Relaxed structures from a DFT study of the gas-phase ligand exchange MoCl5 + AlH(CH3)2 → MoHCl4 + Al(CH3)2Cl

They can include metastable forms and fragments. Learned potentials proposed many of the starting structures.

The products' complex (1 Al, 2 C, 5 Cl, 7 H and 1 Mo atoms, doublet), relaxed in ωB97X-D3(BJ):
16
pbc="F F F"
Mo -1.037 -1.796 -1.449
Cl 0.871 -1.599 0.281
Cl -1.221 -3.929 -0.84
Cl -2.854 -1.794 -2.732
Cl -1.359 0.56 -1.022
Cl 0.692 -1.393 -2.817
Al 0.425 0.608 0.497
C 1.82 1.636 -0.371
H 2.022 1.257 -1.386
H 2.766 1.584 0.195
H 1.547 2.701 -0.457
C -0.408 0.899 2.225
H 0.319 0.781 3.046
H -0.832 1.915 2.307
H -1.227 0.183 2.407
H -1.524 -1.613 0.114

The reactants' complex (1 Al, 2 C, 5 Cl, 7 H and 1 Mo atoms, doublet), relaxed in ωB97X-D3(BJ):
16
pbc="F F F"
Mo -1.047 2.431 -0.513
Cl -0.618 4.649 -0.393
Cl -0.937 2.146 1.638
Cl -1.544 0.135 -0.802
Cl -3.041 2.837 -1.377
Cl 0.606 2.178 -1.95
Al 0.039 -1.091 0.684
C -0.153 -2.869 -0.113
H 0.424 -3.617 0.461
H 0.221 -2.904 -1.15
H -1.201 -3.215 -0.123
C 1.73 -0.116 0.434
H 2.496 -0.611 1.059
H 2.097 -0.164 -0.605
H 1.726 0.943 0.742
H -0.797 -0.733 2.009
